Relaxed structures: P63/mmc Hf(10-11) on I4/mcm Ta5Ge3(110)

6 cells of Hf(10-11) on 3 of Ta5Ge3(110), with [1-10-1] along [1-1-1]; the film is strained by +2.1% and −1.6% in the plane and −0.3% along its normal. The learned potential PET-MAD placed the film on the substrate, for up to three pairs of terminations. DFT then relaxed up to 6 Å on each side of the interface, with the rest of the substrate held and the rest of the film rigid, and the same atoms of each slab alone.

The interface (Ge36Hf60Ta60), relaxed in r2SCAN+rVV10:
156
Lattice="-2.571 7.1263 0 -12.8549 -7.1263 0 0 0 38.4" pbc="T T F"
Ge -14.137 0 6.685
Ge -11.565 0.001 6.685
Ge -8.995 0 6.685
Ge -6.423 0.001 6.685
Ge -3.853 0 6.685
Ge -1.281 0.001 6.685
Ta -12.85 -5.011 7.791
Ge -10.277 -3.566 7.813
Ta -12.848 -2.117 7.793
Ta -7.706 -2.117 7.793
Ta -10.279 2.115 7.791
Ta -5.137 2.115 7.791
Ge -7.706 3.561 7.813
Ge -2.564 3.561 7.813
Ta -5.135 5.01 7.793
Ta -10.278 -1.084 8.868
Ta -5.136 -1.084 8.868
Ta -12.852 1.079 8.87
Ta -7.71 1.079 8.87
Ta -2.568 1.079 8.87
Ta -2.565 6.042 8.868
Ge -12.862 -5.941 10.265
Ta -11.565 -3.565 10.263
Ta -9.006 -3.563 10.265
Ge -12.858 -1.185 10.267
Ge -7.716 -1.185 10.267
Ge -2.575 -1.185 10.267
Ge -10.291 1.186 10.265
Ge -5.149 1.186 10.265
Ta -8.994 3.561 10.263
Ta -6.435 3.564 10.265
Ta -3.852 3.561 10.263
Ta -1.293 3.564 10.265
Ta -10.283 -1.057 11.717
Ta -5.141 -1.057 11.717
Ta -12.856 1.058 11.718
Ta -7.714 1.058 11.718
Ta -2.572 1.058 11.718
Ta -2.57 6.069 11.717
Ge -10.284 -3.563 12.645
Ge -7.713 3.563 12.645
Ge -2.571 3.563 12.645
Ta -12.855 -5.003 12.775
Ta -12.855 -2.123 12.775
Ta -7.713 -2.123 12.775
Ta -10.284 2.123 12.775
Ta -5.142 2.123 12.775
Ta -5.142 5.003 12.775
Ge -14.14 0 13.833
Ge -11.569 0 13.833
Ge -8.998 0 13.833
Ge -6.428 0 13.833
Ge -3.857 0 13.833
Ge -1.286 0 13.833
Ta -10.296 -2.129 14.845
Ta -7.704 2.108 14.844
Ta -10.314 -5.022 14.878
Ta -5.105 -2.117 14.88
Ta -2.594 2.129 14.921
Ta -2.566 5.021 14.902
Ge -12.922 -3.555 15.025
Ge -7.712 -3.577 14.983
Ge -5.108 3.575 15.007
Ta -7.695 -1.089 15.93
Ta -10.28 1.053 15.939
Ta -12.887 -6.023 15.999
Ta -12.836 -1.075 15.986
Ta -2.588 -1.029 15.992
Ta -5.136 1.062 15.98
Ta -11.552 -3.59 17.332
Ge -10.271 -1.251 17.317
Ge -7.716 1.189 17.318
Ta -8.993 3.541 17.329
Ta -6.421 3.553 17.328
Ta -8.971 -3.624 17.365
Ge -5.115 -1.203 17.395
Ge -12.909 1.145 17.369
Ta -3.845 3.63 17.409
Ge -2.553 6.033 17.369
Ta -14.106 -3.518 17.524
Ge -2.547 1.232 17.465
Ta -7.658 -1.054 18.75
Ta -10.237 0.887 18.825
Ta -13.002 -6.102 19.136
Ta -12.836 -0.917 19.05
Ta -2.7 -0.881 19.107
Ta -5.249 0.857 19.114
Ta -10.061 -5.001 19.746
Ge -5.329 3.556 19.698
Ge -7.627 -3.669 19.826
Ge -12.417 -3.495 19.79
Ta -5.196 -2.281 19.791
Ta -10.044 -2.117 19.76
Ta -7.779 2.05 19.775
Ta -2.611 5.24 19.801
Ta -2.953 2.247 19.923
Hf -7.551 -0.193 21.51
Hf -10.52 1.218 21.681
Hf -4.413 -0.678 21.793
Hf -1.36 3.663 21.806
Hf -4.335 4.871 21.925
Hf -11.752 -1.567 21.995
Hf -1.86 0.704 21.964
Hf -5.389 2.043 22.034
Hf -11.315 -4.566 22.111
Hf -14.578 -0.409 22.147
Hf -8.781 -2.924 22.296
Hf -8.314 3.276 22.323
Hf -9.625 -0.488 24.148
Hf -6.642 -1.649 24.205
Hf -12.546 0.66 24.171
Hf -3.192 2.975 24.165
Hf -13.023 -5.321 24.277
Hf -6.164 4.193 24.265
Hf -7.171 1.311 24.544
Hf -13.6 -2.257 24.566
Hf -4.136 0.119 24.623
Hf -10.201 2.548 24.618
Hf -3.737 6.046 24.63
Hf -10.655 -3.375 24.718
Hf -8.542 -2.334 26.603
Hf -11.541 -1.147 26.603
Hf -14.541 0.041 26.603
Hf -2.114 1.229 26.603
Hf -5.114 2.416 26.603
Hf -8.113 3.604 26.603
Hf -9.56 -5.236 27.029
Hf -12.56 -4.048 27.029
Hf -3.133 -1.673 27.029
Hf -6.132 -0.485 27.029
Hf -9.132 0.703 27.029
Hf -2.704 4.266 27.029
Hf -7.479 -4.131 29.01
Hf -10.478 -2.943 29.01
Hf -13.477 -1.755 29.01
Hf -1.051 -0.568 29.01
Hf -4.051 0.62 29.01
Hf -7.05 1.808 29.01
Hf -11.47 -5.87 29.507
Hf -5.043 -2.306 29.507
Hf -8.042 -1.119 29.507
Hf -11.042 0.069 29.507
Hf -1.615 2.445 29.507
Hf -4.614 3.632 29.507
Hf -9.385 -4.654 31.357
Hf -12.385 -3.466 31.357
Hf -2.958 -1.091 31.357
Hf -5.957 0.097 31.357
Hf -8.957 1.284 31.357
Hf -2.529 4.848 31.357
Hf -6.964 -2.873 31.754
Hf -9.963 -1.685 31.754
Hf -12.963 -0.497 31.754
Hf -0.537 0.69 31.754
Hf -3.536 1.878 31.754
Hf -6.536 3.066 31.754

The strained slab of P63/mmc Hf(10-11) alone (Hf60), relaxed in r2SCAN+rVV10:
60
Lattice="-2.571 7.1263 0 -12.8549 -7.1263 0 0 0 23.04" pbc="T T F"
Hf -11.105 -4.575 6.572
Hf -14.105 -3.387 6.571
Hf -4.678 -1.012 6.571
Hf -7.677 0.176 6.572
Hf -10.677 1.364 6.571
Hf -4.249 4.927 6.572
Hf -8.674 -2.793 6.987
Hf -11.674 -1.605 6.987
Hf -14.673 -0.418 6.987
Hf -2.247 0.77 6.987
Hf -5.246 1.958 6.987
Hf -8.246 3.145 6.987
Hf -13.051 -5.147 8.874
Hf -6.624 -1.584 8.874
Hf -9.623 -0.397 8.874
Hf -12.623 0.791 8.874
Hf -3.196 3.167 8.874
Hf -6.195 4.354 8.874
Hf -10.619 -3.331 9.31
Hf -13.618 -2.144 9.31
Hf -4.191 0.232 9.31
Hf -7.191 1.419 9.31
Hf -10.19 2.607 9.31
Hf -3.763 6.17 9.31
Hf -8.559 -2.272 11.305
Hf -11.559 -1.084 11.305
Hf -14.558 0.104 11.305
Hf -2.132 1.291 11.305
Hf -5.131 2.479 11.305
Hf -8.13 3.667 11.305
Hf -9.578 -5.173 11.731
Hf -12.577 -3.986 11.731
Hf -3.15 -1.61 11.731
Hf -6.149 -0.422 11.731
Hf -9.149 0.765 11.731
Hf -2.721 4.328 11.731
Hf -7.496 -4.068 13.712
Hf -10.495 -2.881 13.712
Hf -13.495 -1.693 13.712
Hf -1.068 -0.505 13.712
Hf -4.068 0.683 13.712
Hf -7.067 1.87 13.712
Hf -11.488 -5.807 14.209
Hf -5.06 -2.244 14.209
Hf -8.059 -1.056 14.209
Hf -11.059 0.132 14.209
Hf -1.632 2.507 14.209
Hf -4.632 3.695 14.209
Hf -9.402 -4.591 16.059
Hf -12.402 -3.404 16.059
Hf -2.975 -1.028 16.059
Hf -5.974 0.159 16.059
Hf -8.974 1.347 16.059
Hf -2.547 4.91 16.059
Hf -6.981 -2.81 16.456
Hf -9.981 -1.623 16.456
Hf -12.98 -0.435 16.456
Hf -0.554 0.753 16.456
Hf -3.553 1.941 16.456
Hf -6.553 3.128 16.456

The interface (Ge36Hf60Ta60), relaxed in r2SCAN+rVV10:
156
Lattice="-2.571 7.1263 0 -12.8549 -7.1263 0 0 0 38.4" pbc="T T F"
Ge -14.141 -0.004 6.568
Ge -8.999 -0.004 6.568
Ge -3.857 -0.004 6.568
Ge -10.274 -3.565 7.546
Ge -7.703 3.562 7.546
Ge -2.561 3.562 7.546
Ta -12.846 -5.014 7.59
Ta -12.854 -2.114 7.596
Ta -7.712 -2.114 7.596
Ta -10.275 2.112 7.59
Ta -5.133 2.112 7.59
Ta -5.141 5.012 7.596
Ta -10.372 -1.051 8.59
Ta -5.23 -1.051 8.59
Ta -12.754 1.049 8.591
Ta -7.612 1.049 8.591
Ta -2.47 1.049 8.591
Ta -2.659 6.075 8.59
Ge -12.83 -5.943 10.036
Ta -11.565 -3.555 9.991
Ta -9 -3.575 9.997
Ta -6.423 -3.555 9.991
Ge -12.885 -1.183 10.037
Ge -7.743 -1.183 10.037
Ge -2.601 -1.183 10.037
Ge -10.259 1.183 10.036
Ge -5.117 1.183 10.036
Ta -6.429 3.551 9.997
Ta -3.852 3.572 9.991
Ta -1.287 3.551 9.997
Ta -10.286 -1.065 11.451
Ta -5.144 -1.065 11.451
Ta -12.851 1.065 11.451
Ta -7.709 1.065 11.451
Ta -2.567 1.065 11.451
Ta -2.573 6.062 11.451
Ge -10.284 -3.563 12.389
Ge -7.713 3.563 12.389
Ge -2.571 3.563 12.389
Ta -12.855 -5.003 12.519
Ta -12.855 -2.123 12.519
Ta -7.713 -2.123 12.519
Ta -10.284 2.123 12.519
Ta -5.142 2.123 12.519
Ta -5.142 5.003 12.519
Ge -14.14 0 13.577
Ge -11.569 0 13.577
Ge -8.998 0 13.577
Ge -6.428 0 13.577
Ge -3.857 0 13.577
Ge -1.286 0 13.577
Ta -10.284 -5.003 14.636
Ta -10.284 -2.123 14.636
Ta -5.142 -2.123 14.636
Ta -7.713 2.123 14.636
Ta -2.571 2.123 14.636
Ta -2.571 5.003 14.636
Ge -12.855 -3.563 14.766
Ge -7.713 -3.563 14.766
Ge -5.142 3.563 14.766
Ta -12.865 -6.052 15.695
Ta -12.857 -1.076 15.684
Ta -7.745 -1.062 15.725
Ta -2.594 -1.069 15.709
Ta -10.267 1.063 15.706
Ta -5.128 1.059 15.723
Ta -11.575 -3.573 17.121
Ge -5.18 -1.189 17.142
Ge -12.85 1.177 17.083
Ta -1.289 3.573 17.128
Ge -2.612 5.941 17.086
Ta -8.99 -3.542 17.163
Ge -10.324 -1.2 17.169
Ge -7.654 1.184 17.162
Ge -2.553 1.186 17.16
Ta -8.997 3.542 17.153
Ta -3.862 3.534 17.163
Ta -6.415 3.568 17.157
Ta -12.804 -6.114 18.56
Ta -12.973 -1.031 18.555
Ta -2.689 -1.011 18.647
Ta -10.121 1.055 18.573
Ta -7.808 -0.979 18.737
Ta -5.095 0.935 18.755
Ta -10.307 -4.986 19.475
Ta -2.515 5.06 19.522
Ge -12.818 -3.582 19.572
Ge -7.631 -3.521 19.629
Ta -5.085 -2.19 19.561
Ta -2.688 2.153 19.648
Ge -5.136 3.544 19.604
Ta -10.265 -2.129 19.684
Ta -7.654 2.099 19.652
Ge -11.607 0.031 20.442
Ge -1.279 0.077 20.609
Ge -6.41 -0.292 20.915
Hf -8.891 0.474 21.498
Hf -3.831 -0.52 21.622
Hf -14.174 0.257 21.586
Hf -11.08 2.192 21.904
Hf -3.946 4.799 21.928
Hf -11.196 -3.928 22.041
Hf -13.875 -2.638 21.959
Hf -5.448 2.079 22.005
Hf -8.546 -2.143 22.183
Hf -8.191 3.615 22.198
Hf -2.12 1.799 22.497
Hf -11.415 -1.063 22.753
Hf -6.393 -0.889 23.943
Hf -6.087 4.814 24.244
Hf -12.861 -4.642 24.402
Hf -9.404 0.11 24.404
Hf -12.534 1.274 24.408
Hf -3.215 3.669 24.46
Hf -1.053 -0.43 24.561
Hf -4.12 0.801 24.649
Hf -7.465 -3.878 24.663
Hf -7.07 2.012 24.743
Hf -10.408 -2.896 24.791
Hf -13.619 -1.589 24.776
Hf -11.86 -6.447 26.709
Hf -5.432 -2.884 26.709
Hf -8.432 -1.696 26.709
Hf -11.431 -0.508 26.709
Hf -2.004 1.867 26.709
Hf -5.004 3.055 26.709
Hf -9.45 -4.598 27.135
Hf -12.45 -3.41 27.135
Hf -3.023 -1.035 27.135
Hf -6.022 0.153 27.135
Hf -9.022 1.341 27.135
Hf -2.594 4.904 27.135
Hf -7.369 -3.493 29.116
Hf -10.368 -2.305 29.116
Hf -13.368 -1.117 29.116
Hf -0.941 0.071 29.116
Hf -3.941 1.258 29.116
Hf -6.94 2.446 29.116
Hf -11.36 -5.231 29.613
Hf -4.933 -1.668 29.613
Hf -7.932 -0.48 29.613
Hf -10.932 0.707 29.613
Hf -1.505 3.083 29.613
Hf -4.504 4.271 29.613
Hf -9.275 -4.016 31.463
Hf -12.275 -2.828 31.463
Hf -2.848 -0.453 31.463
Hf -5.847 0.735 31.463
Hf -8.847 1.923 31.463
Hf -2.419 5.486 31.463
Hf -13.282 -5.798 31.86
Hf -6.854 -2.235 31.86
Hf -9.854 -1.047 31.86
Hf -12.853 0.141 31.86
Hf -3.426 2.516 31.86
Hf -6.426 3.704 31.86

The interface (Ge36Hf60Ta60), relaxed in r2SCAN+rVV10:
156
Lattice="-2.571 7.1263 0 -12.8549 -7.1263 0 0 0 38.4" pbc="T T F"
Ge -10.277 -3.57 6.819
Ge -7.706 3.557 6.819
Ge -2.564 3.557 6.819
Ta -12.856 -4.957 6.978
Ta -12.854 -2.171 6.982
Ta -7.712 -2.171 6.982
Ta -10.285 2.169 6.978
Ta -5.143 2.169 6.978
Ta -5.141 4.955 6.982
Ta -10.28 -1.033 7.891
Ta -5.138 -1.033 7.891
Ta -12.855 1.031 7.891
Ta -7.713 1.031 7.891
Ta -2.571 1.031 7.891
Ta -2.568 6.093 7.891
Ta -11.568 -3.565 9.29
Ta -9.003 -3.563 9.294
Ta -8.997 3.562 9.29
Ta -6.432 3.564 9.294
Ta -3.855 3.562 9.29
Ta -1.29 3.564 9.294
Ge -12.862 -5.95 9.364
Ge -12.859 -1.175 9.366
Ge -7.717 -1.175 9.366
Ge -2.575 -1.175 9.366
Ge -10.291 1.177 9.364
Ge -5.149 1.177 9.364
Ta -10.284 -1.067 10.755
Ta -5.142 -1.067 10.755
Ta -12.857 1.071 10.756
Ta -7.715 1.071 10.756
Ta -2.573 1.071 10.756
Ta -2.571 6.059 10.755
Ge -10.289 -3.56 11.695
Ge -7.718 3.566 11.695
Ge -2.576 3.566 11.695
Ta -12.855 -5.003 11.835
Ta -12.855 -2.123 11.835
Ta -7.713 -2.123 11.835
Ta -10.284 2.123 11.835
Ta -5.142 2.123 11.835
Ta -5.142 5.003 11.835
Ge -14.14 0 12.893
Ge -11.569 0 12.893
Ge -8.998 0 12.893
Ge -6.428 0 12.893
Ge -3.857 0 12.893
Ge -1.286 0 12.893
Ta -10.284 -5.003 13.952
Ta -10.284 -2.123 13.952
Ta -5.142 -2.123 13.952
Ta -7.713 2.123 13.952
Ta -2.571 2.123 13.952
Ta -2.571 5.003 13.952
Ge -12.855 -3.563 14.082
Ge -7.713 -3.563 14.082
Ge -5.142 3.563 14.082
Ta -12.85 -6.059 15.019
Ta -12.861 -1.065 14.989
Ta -7.717 -1.063 15.021
Ta -2.584 -1.051 15.029
Ta -10.27 1.059 14.999
Ta -5.135 1.059 15.025
Ge -10.28 -1.2 16.439
Ge -12.86 1.181 16.422
Ta -11.576 -3.576 16.462
Ta -8.986 -3.571 16.485
Ta -14.133 -3.538 16.471
Ge -5.135 -1.202 16.484
Ge -7.685 1.196 16.485
Ge -2.55 1.216 16.481
Ta -9.004 3.548 16.481
Ta -6.422 3.559 16.474
Ta -3.86 3.58 16.477
Ge -2.597 5.944 16.466
Ta -12.834 -6.016 17.841
Ta -12.949 -1.066 17.819
Ta -7.714 -1.126 17.806
Ta -2.545 -1.049 17.886
Ta -10.213 1.046 17.86
Ta -5.121 1.085 17.872
Ta -10.226 -4.969 18.864
Ta -10.331 -2.233 18.891
Ge -5.162 3.572 18.911
Ge -12.886 -3.513 19.031
Ta -5.094 -2.167 18.998
Ta -7.776 2.086 19.027
Ta -2.613 2.241 18.971
Ta -2.57 5.099 18.997
Ge -7.684 -3.604 19.093
Ge -11.595 -0.097 19.763
Ge -9.047 -0.213 19.943
Ge -6.468 -0.073 19.875
Ge -3.805 0.048 19.942
Ge -14.06 0.119 19.996
Ge -1.227 0.207 19.986
Hf -5.365 2.115 21.345
Hf -4.842 5.065 21.28
Hf -11.57 -4.574 21.484
Hf -10.707 1.617 21.477
Hf -8.46 3.53 21.647
Hf -1.741 3.722 21.628
Hf -9.057 -2.493 21.705
Hf -12.244 -1.486 21.921
Hf -5.127 -0.899 22.012
Hf -7.874 0.59 22.103
Hf -2.609 0.916 22.234
Hf -15.23 -0.465 22.278
Hf -12.942 0.875 24.023
Hf -3.619 3.264 23.972
Hf -6.564 4.28 23.953
Hf -13.392 -5.095 24.087
Hf -7.075 -1.589 24.108
Hf -10.023 -0.348 24.05
Hf -10.958 -3.239 24.296
Hf -10.499 2.686 24.357
Hf -13.985 -2.062 24.48
Hf -1.696 -0.914 24.491
Hf -4.699 0.377 24.561
Hf -7.582 1.518 24.676
Hf -8.954 -2.16 26.461
Hf -11.953 -0.972 26.461
Hf -14.953 0.216 26.461
Hf -2.526 1.404 26.461
Hf -5.526 2.591 26.461
Hf -8.525 3.779 26.461
Hf -9.972 -5.061 26.886
Hf -12.972 -3.873 26.886
Hf -3.545 -1.498 26.886
Hf -6.544 -0.31 26.886
Hf -9.544 0.877 26.886
Hf -3.116 4.441 26.886
Hf -7.89 -3.956 28.867
Hf -10.89 -2.768 28.867
Hf -13.889 -1.581 28.867
Hf -1.463 -0.393 28.867
Hf -4.462 0.795 28.867
Hf -7.462 1.983 28.867
Hf -11.882 -5.695 29.364
Hf -5.455 -2.131 29.364
Hf -8.454 -0.944 29.364
Hf -11.454 0.244 29.364
Hf -2.026 2.619 29.364
Hf -5.026 3.807 29.364
Hf -9.797 -4.479 31.215
Hf -12.796 -3.292 31.215
Hf -3.369 -0.916 31.215
Hf -6.369 0.272 31.215
Hf -9.368 1.459 31.215
Hf -2.941 5.023 31.215
Hf -7.376 -2.698 31.612
Hf -10.375 -1.51 31.612
Hf -13.375 -0.323 31.612
Hf -0.948 0.865 31.612
Hf -3.948 2.053 31.612
Hf -6.947 3.241 31.612
